Relaxed structures from a DFT study of atomic I adsorbed on Si-terminated PtSi(011) (axes b < a < c) precovered with 6.3 Cl per nm²

They can include metastable forms and reference structures, such as a clean host or a free molecule. Learned potentials proposed many of the starting structures, and made any amorphous part.

A slab (Cl10IPt48Si48), relaxed in rev-vdW-DF2 with the first 48 atoms held:
107
Lattice="13.2958 0 0 -5.9615 11.8844 0 0 0 22.5" pbc="T T F"
Si 6.135 1.099 6
Si 12.101 1.52 6
Si 1.321 4.07 6
Si 7.286 4.491 6
Si -3.494 7.041 6
Si 2.472 7.462 6
Si 4.988 10.012 6
Si -2.342 10.433 6
Pt 3.877 0.831 6.859
Pt 8.06 2.352 6.859
Pt -0.938 3.802 6.859
Pt 3.245 5.323 6.859
Pt 7.544 6.773 6.859
Pt -1.569 8.294 6.859
Pt 2.729 9.744 6.859
Pt 6.912 11.265 6.859
Pt 10.164 0.376 7.21
Pt 1.167 1.826 7.21
Pt 5.35 3.347 7.21
Pt 9.648 4.797 7.21
Pt 0.535 6.318 7.21
Pt 4.834 7.768 7.21
Pt -4.279 9.289 7.21
Pt 0.019 10.739 7.21
Si 7.906 0.108 8.069
Si 10.422 2.658 8.069
Si 3.091 3.079 8.069
Si 5.607 5.629 8.069
Si -1.723 6.051 8.069
Si 0.793 8.601 8.069
Si 6.758 9.022 8.069
Si -4.021 11.572 8.069
Si 4.608 0.151 9.099
Si 7.124 2.701 9.099
Si -0.206 3.122 9.099
Si 2.31 5.672 9.099
Si 8.275 6.093 9.099
Si -2.505 8.643 9.099
Si 3.461 9.065 9.099
Si 5.977 11.615 9.099
Pt 0.567 0.984 9.958
Pt 4.866 2.433 9.958
Pt 9.049 3.955 9.958
Pt 0.051 5.405 9.958
Pt 4.234 6.926 9.958
Pt 8.533 8.376 9.958
Pt -0.58 9.897 9.958
Pt 3.719 11.347 9.958
Pt 6.936 0.473 10.278
Pt 11.175 1.946 10.262
Pt 2.146 3.452 10.33
Pt 6.371 4.963 10.274
Pt -2.683 6.394 10.271
Pt 1.542 7.898 10.266
Pt -3.283 10.888 10.292
Pt 5.819 9.39 10.357
Si 2.854 1.291 11.115
Si 8.935 1.65 11.081
Si -1.945 4.253 11.066
Si 4.122 4.655 11.121
Si -0.697 7.596 11.067
Si 1.721 10.213 11.071
Si 6.515 7.24 11.19
Si 7.775 10.584 11.204
Si -0.437 1.24 12.223
Si 3.171 7.155 12.193
Si 9.242 7.479 12.174
Si 5.561 1.577 12.271
Si 8.03 4.179 12.27
Si 0.726 4.604 12.288
Si -1.594 10.129 12.256
Si 4.435 10.519 12.272
Pt 5.682 3.862 12.87
Pt -3.949 9.738 12.921
Pt 10.519 0.943 13.046
Pt 1.546 2.422 13.117
Pt 10.032 5.322 13.051
Pt 0.871 6.902 13.055
Pt 5.112 8.221 13.07
Pt 0.413 11.278 13.063
Pt 3.631 0.475 13.173
Pt 7.853 1.875 13.18
Pt -1.234 3.396 13.162
Pt -1.772 7.827 13.165
Pt 2.443 9.342 13.16
Pt 3.043 4.94 13.261
Pt 7.345 6.467 13.288
Pt 6.793 11.001 13.369
Si 3.818 2.785 14.105
Si 9.783 3.108 14.11
Si -1.006 5.682 14.117
Si 0.164 9.066 14.109
Si 2.677 11.62 14.108
Si 4.488 6.414 14.517
Si 8.096 8.447 14.456
Si 0.881 0.669 14.576
Cl 6.202 5.603 15.588
Cl -3.471 11.561 15.604
I 6.21 9.645 15.792
Cl 4.283 2.591 16.111
Cl 9.411 3.317 16.134
Cl -0.651 5.426 16.134
Cl 9.239 7.807 16.089
Cl -0.24 9.26 16.128
Cl 2.989 11.383 16.146
Cl -0.146 1.479 16.199
Cl 3.35 7.018 16.159

A slab (Cl10IPt48Si48), relaxed in rev-vdW-DF2 with the first 48 atoms held:
107
Lattice="13.2958 0 0 -5.9615 11.8844 0 0 0 22.5" pbc="T T F"
Si 6.135 1.099 6
Si 12.101 1.52 6
Si 1.321 4.07 6
Si 7.286 4.491 6
Si -3.494 7.041 6
Si 2.472 7.462 6
Si 4.988 10.012 6
Si -2.342 10.433 6
Pt 3.877 0.831 6.859
Pt 8.06 2.352 6.859
Pt -0.938 3.802 6.859
Pt 3.245 5.323 6.859
Pt 7.544 6.773 6.859
Pt -1.569 8.294 6.859
Pt 2.729 9.744 6.859
Pt 6.912 11.265 6.859
Pt 10.164 0.376 7.21
Pt 1.167 1.826 7.21
Pt 5.35 3.347 7.21
Pt 9.648 4.797 7.21
Pt 0.535 6.318 7.21
Pt 4.834 7.768 7.21
Pt -4.279 9.289 7.21
Pt 0.019 10.739 7.21
Si 7.906 0.108 8.069
Si 10.422 2.658 8.069
Si 3.091 3.079 8.069
Si 5.607 5.629 8.069
Si -1.723 6.051 8.069
Si 0.793 8.601 8.069
Si 6.758 9.022 8.069
Si -4.021 11.572 8.069
Si 4.608 0.151 9.099
Si 7.124 2.701 9.099
Si -0.206 3.122 9.099
Si 2.31 5.672 9.099
Si 8.275 6.093 9.099
Si -2.505 8.643 9.099
Si 3.461 9.065 9.099
Si 5.977 11.615 9.099
Pt 0.567 0.984 9.958
Pt 4.866 2.433 9.958
Pt 9.049 3.955 9.958
Pt 0.051 5.405 9.958
Pt 4.234 6.926 9.958
Pt 8.533 8.376 9.958
Pt -0.58 9.897 9.958
Pt 3.719 11.347 9.958
Pt 6.959 0.465 10.293
Pt 11.185 1.967 10.295
Pt 2.13 3.428 10.275
Pt 6.367 4.926 10.263
Pt -2.651 6.429 10.275
Pt 1.541 7.911 10.32
Pt 5.784 9.383 10.255
Pt -3.296 10.868 10.265
Si 2.855 1.287 11.065
Si 8.959 1.638 11.12
Si -1.921 4.27 11.123
Si 4.119 4.629 11.065
Si 6.537 7.24 11.064
Si 1.718 10.2 11.141
Si 7.748 10.577 11.139
Si -0.695 7.596 11.174
Si 0.732 4.505 12.187
Si 9.236 7.566 12.249
Si -1.618 10.127 12.198
Si -0.458 1.226 12.327
Si 5.528 1.65 12.264
Si 7.998 4.189 12.26
Si 3.177 7.178 12.259
Si 4.423 10.577 12.264
Pt 9.978 5.332 12.883
Pt 5.675 3.962 13.046
Pt 0.816 6.732 12.979
Pt 5.217 8.32 12.999
Pt -3.911 9.859 13.041
Pt 0.36 11.305 13.037
Pt 3.597 0.425 13.139
Pt 10.478 1.021 13.109
Pt 1.556 2.362 13.07
Pt 7.8 1.938 13.164
Pt 3.021 4.877 13.154
Pt 7.242 6.371 13.162
Pt 2.533 9.453 13.235
Pt -1.196 3.451 13.282
Pt -1.697 7.969 13.304
Pt 6.731 10.82 13.326
Si 3.819 2.724 14.1
Si 9.803 3.207 14.107
Si 4.961 6.117 14.086
Si 7.547 8.611 14.089
Si 1.392 0.148 14.173
Si 2.547 11.714 14.208
Si -0.482 5.416 14.512
Si -0.256 9.513 14.495
Cl 1.396 8.554 15.535
Cl -1.988 6.574 15.587
I 5.41 11.191 15.729
Cl 4.254 2.499 16.102
Cl 9.319 3.486 16.096
Cl 0.657 4.792 16.141
Cl 4.537 6.362 16.095
Cl 7.905 8.295 16.101
Cl -1.343 10.175 16.135
Cl 8.042 0.011 16.235
Cl 1.425 0.363 16.223

A slab (Cl10IPt48Si48), relaxed in rev-vdW-DF2 with the first 48 atoms held:
107
Lattice="13.2958 0 0 -5.9615 11.8844 0 0 0 22.5" pbc="T T F"
Si 6.135 1.099 6
Si 12.101 1.52 6
Si 1.321 4.07 6
Si 7.286 4.491 6
Si -3.494 7.041 6
Si 2.472 7.462 6
Si 4.988 10.012 6
Si -2.342 10.433 6
Pt 3.877 0.831 6.859
Pt 8.06 2.352 6.859
Pt -0.938 3.802 6.859
Pt 3.245 5.323 6.859
Pt 7.544 6.773 6.859
Pt -1.569 8.294 6.859
Pt 2.729 9.744 6.859
Pt 6.912 11.265 6.859
Pt 10.164 0.376 7.21
Pt 1.167 1.826 7.21
Pt 5.35 3.347 7.21
Pt 9.648 4.797 7.21
Pt 0.535 6.318 7.21
Pt 4.834 7.768 7.21
Pt -4.279 9.289 7.21
Pt 0.019 10.739 7.21
Si 7.906 0.108 8.069
Si 10.422 2.658 8.069
Si 3.091 3.079 8.069
Si 5.607 5.629 8.069
Si -1.723 6.051 8.069
Si 0.793 8.601 8.069
Si 6.758 9.022 8.069
Si -4.021 11.572 8.069
Si 4.608 0.151 9.099
Si 7.124 2.701 9.099
Si -0.206 3.122 9.099
Si 2.31 5.672 9.099
Si 8.275 6.093 9.099
Si -2.505 8.643 9.099
Si 3.461 9.065 9.099
Si 5.977 11.615 9.099
Pt 0.567 0.984 9.958
Pt 4.866 2.433 9.958
Pt 9.049 3.955 9.958
Pt 0.051 5.405 9.958
Pt 4.234 6.926 9.958
Pt 8.533 8.376 9.958
Pt -0.58 9.897 9.958
Pt 3.719 11.347 9.958
Pt 6.958 0.481 10.321
Pt 11.178 1.963 10.257
Pt 2.122 3.442 10.275
Pt 6.363 4.947 10.28
Pt -2.666 6.411 10.331
Pt 1.544 7.91 10.253
Pt 5.803 9.374 10.291
Pt -3.285 10.871 10.296
Si 2.86 1.3 11.078
Si 8.934 1.682 11.131
Si -1.952 4.251 11.103
Si 4.119 4.624 11.073
Si 6.537 7.247 11.147
Si -0.691 7.617 11.128
Si 1.705 10.202 11.099
Si 7.777 10.553 11.124
Si 8.036 4.219 12.229
Si 9.242 7.553 12.229
Si -1.598 10.136 12.22
Si 4.394 10.481 12.235
Si -0.447 1.211 12.268
Si 5.559 1.635 12.283
Si 0.74 4.529 12.282
Si 3.205 7.132 12.252
Pt 10.471 0.869 12.881
Pt 0.856 6.809 12.878
Pt 5.721 3.941 13.048
Pt 5.171 8.263 13.005
Pt 1.57 2.356 13.053
Pt 10.008 5.348 13.141
Pt -3.914 9.826 13.121
Pt 0.371 11.313 13.121
Pt 3.606 0.423 13.155
Pt -1.212 3.425 13.164
Pt 3.046 4.84 13.171
Pt 2.443 9.376 13.162
Pt 6.729 10.85 13.212
Pt 7.86 1.984 13.266
Pt 7.307 6.406 13.266
Pt -1.74 7.919 13.276
Si 1.354 0.136 14.131
Si 3.837 2.711 14.109
Si -1.005 5.735 14.108
Si 5.015 6.073 14.118
Si 2.633 11.69 14.089
Si 9.347 3.47 14.508
Si 8.036 8.374 14.502
Si -0.263 9.435 14.499
Cl 11.028 2.553 15.536
Cl 1.419 8.507 15.528
I 6.025 9.628 15.675
Cl 4.257 2.427 16.108
Cl -0.543 5.524 16.113
Cl 4.541 6.207 16.133
Cl 2.993 11.542 16.131
Cl 1.143 0.435 16.17
Cl 8.25 4.072 16.17
Cl 9.064 7.791 16.219
Cl -1.301 10.137 16.16

A slab (Cl10IPt48Si48), relaxed in rev-vdW-DF2 with the first 48 atoms held:
107
Lattice="13.2958 0 0 -5.9615 11.8844 0 0 0 22.5" pbc="T T F"
Si 6.135 1.099 6
Si 12.101 1.52 6
Si 1.321 4.07 6
Si 7.286 4.491 6
Si -3.494 7.041 6
Si 2.472 7.462 6
Si 4.988 10.012 6
Si -2.342 10.433 6
Pt 3.877 0.831 6.859
Pt 8.06 2.352 6.859
Pt -0.938 3.802 6.859
Pt 3.245 5.323 6.859
Pt 7.544 6.773 6.859
Pt -1.569 8.294 6.859
Pt 2.729 9.744 6.859
Pt 6.912 11.265 6.859
Pt 10.164 0.376 7.21
Pt 1.167 1.826 7.21
Pt 5.35 3.347 7.21
Pt 9.648 4.797 7.21
Pt 0.535 6.318 7.21
Pt 4.834 7.768 7.21
Pt -4.279 9.289 7.21
Pt 0.019 10.739 7.21
Si 7.906 0.108 8.069
Si 10.422 2.658 8.069
Si 3.091 3.079 8.069
Si 5.607 5.629 8.069
Si -1.723 6.051 8.069
Si 0.793 8.601 8.069
Si 6.758 9.022 8.069
Si -4.021 11.572 8.069
Si 4.608 0.151 9.099
Si 7.124 2.701 9.099
Si -0.206 3.122 9.099
Si 2.31 5.672 9.099
Si 8.275 6.093 9.099
Si -2.505 8.643 9.099
Si 3.461 9.065 9.099
Si 5.977 11.615 9.099
Pt 0.567 0.984 9.958
Pt 4.866 2.433 9.958
Pt 9.049 3.955 9.958
Pt 0.051 5.405 9.958
Pt 4.234 6.926 9.958
Pt 8.533 8.376 9.958
Pt -0.58 9.897 9.958
Pt 3.719 11.347 9.958
Pt 6.955 0.469 10.257
Pt 11.168 1.959 10.311
Pt 2.123 3.43 10.278
Pt 6.343 4.932 10.267
Pt -2.676 6.407 10.259
Pt 1.562 7.907 10.29
Pt 5.807 9.387 10.284
Pt -3.278 10.881 10.251
Si 2.864 1.287 11.084
Si 8.929 1.638 11.095
Si -1.942 4.264 11.11
Si 6.526 7.235 11.078
Si -0.669 7.579 11.096
Si 1.748 10.213 11.126
Si 7.771 10.592 11.115
Si 4.087 4.639 11.151
Si -0.479 1.237 12.234
Si 5.549 1.634 12.248
Si -1.636 10.095 12.229
Si 4.421 10.535 12.239
Si 8.026 4.165 12.286
Si 0.743 4.621 12.256
Si 3.231 7.204 12.314
Si 9.204 7.513 12.263
Pt -3.973 9.8 12.876
Pt 0.33 11.246 12.878
Pt 5.696 3.947 13.037
Pt 10.038 5.326 12.995
Pt 3.598 0.449 13.145
Pt 10.517 0.917 13.131
Pt 1.527 2.372 13.056
Pt 7.259 6.348 13.146
Pt 0.876 6.95 13.105
Pt -1.8 7.816 13.15
Pt 5.241 8.355 13.068
Pt 7.865 1.909 13.156
Pt -1.186 3.437 13.236
Pt 3.036 4.929 13.321
Pt 2.488 9.409 13.275
Pt 6.737 10.891 13.273
Si 3.84 2.704 14.074
Si 9.817 3.102 14.113
Si 7.498 8.689 14.089
Si 0.177 9.124 14.081
Si -1.062 5.707 14.231
Si 5.052 6.126 14.165
Si 0.926 0.494 14.476
Si 3.18 11.379 14.53
Cl 7.542 0.574 15.531
Cl -3.392 11.448 15.545
I 1.677 5.27 15.726
Cl -0.123 1.235 16.119
Cl 4.256 2.497 16.09
Cl 9.415 3.356 16.119
Cl 7.985 8.402 16.075
Cl -0.321 9.388 16.07
Cl -1.635 5.97 16.222
Cl 5.037 6.363 16.214
Cl 4.23 10.716 16.198

A slab (Cl10Pt48Si48), relaxed in rev-vdW-DF2 with the first 48 atoms held:
106
Lattice="13.2958 0 0 -5.9615 11.8844 0 0 0 22.5" pbc="T T F"
Si 6.135 1.099 6
Si 12.101 1.52 6
Si 1.321 4.07 6
Si 7.286 4.491 6
Si -3.494 7.041 6
Si 2.472 7.462 6
Si 4.988 10.012 6
Si -2.342 10.433 6
Pt 3.877 0.831 6.859
Pt 8.06 2.352 6.859
Pt -0.938 3.802 6.859
Pt 3.245 5.323 6.859
Pt 7.544 6.773 6.859
Pt -1.569 8.294 6.859
Pt 2.729 9.744 6.859
Pt 6.912 11.265 6.859
Pt 10.164 0.376 7.21
Pt 1.167 1.826 7.21
Pt 5.35 3.347 7.21
Pt 9.648 4.797 7.21
Pt 0.535 6.318 7.21
Pt 4.834 7.768 7.21
Pt -4.279 9.289 7.21
Pt 0.019 10.739 7.21
Si 7.906 0.108 8.069
Si 10.422 2.658 8.069
Si 3.091 3.079 8.069
Si 5.607 5.629 8.069
Si -1.723 6.051 8.069
Si 0.793 8.601 8.069
Si 6.758 9.022 8.069
Si -4.021 11.572 8.069
Si 4.608 0.151 9.099
Si 7.124 2.701 9.099
Si -0.206 3.122 9.099
Si 2.31 5.672 9.099
Si 8.275 6.093 9.099
Si -2.505 8.643 9.099
Si 3.461 9.065 9.099
Si 5.977 11.615 9.099
Pt 0.567 0.984 9.958
Pt 4.866 2.433 9.958
Pt 9.049 3.955 9.958
Pt 0.051 5.405 9.958
Pt 4.234 6.926 9.958
Pt 8.533 8.376 9.958
Pt -0.58 9.897 9.958
Pt 3.719 11.347 9.958
Pt 6.959 0.481 10.337
Pt 11.172 1.968 10.253
Pt 2.124 3.441 10.28
Pt 6.357 4.922 10.256
Pt -2.67 6.423 10.337
Pt 1.544 7.91 10.253
Pt 5.791 9.383 10.28
Pt -3.272 10.864 10.257
Si 2.864 1.293 11.07
Si 8.937 1.674 11.14
Si -1.962 4.257 11.106
Si 4.121 4.618 11.08
Si 6.531 7.235 11.069
Si -0.692 7.617 11.14
Si 1.705 10.2 11.105
Si 7.788 10.56 11.08
Si 8.038 4.193 12.223
Si -1.591 10.135 12.223
Si -0.447 1.201 12.265
Si 5.556 1.62 12.297
Si 0.733 4.533 12.275
Si 3.22 7.143 12.264
Si 9.223 7.562 12.297
Si 4.4 10.476 12.275
Pt 10.488 0.867 12.884
Pt 0.858 6.809 12.883
Pt 5.703 3.927 13.044
Pt -3.926 9.868 13.044
Pt 1.557 2.359 13.063
Pt 5.224 8.301 13.063
Pt 3.588 0.422 13.156
Pt -1.209 3.428 13.162
Pt 3.034 4.841 13.177
Pt 10.001 5.355 13.15
Pt 7.255 6.365 13.156
Pt 2.458 9.37 13.162
Pt 6.701 10.783 13.177
Pt 0.373 11.297 13.15
Pt 7.866 1.969 13.283
Pt -1.763 7.912 13.283
Si 1.302 0.14 14.104
Si 3.821 2.706 14.114
Si -1.011 5.736 14.109
Si 4.969 6.082 14.104
Si 7.486 8.649 14.114
Si 2.656 11.678 14.11
Si 9.311 3.496 14.522
Si -0.317 9.439 14.523
Cl 10.983 2.579 15.543
Cl 1.354 8.521 15.542
Cl 0.933 0.329 16.129
Cl 4.202 2.422 16.121
Cl -0.53 5.508 16.107
Cl 4.598 6.271 16.128
Cl 7.865 8.363 16.121
Cl 3.136 11.451 16.108
Cl 8.218 4.162 16.161
Cl -1.41 10.105 16.162
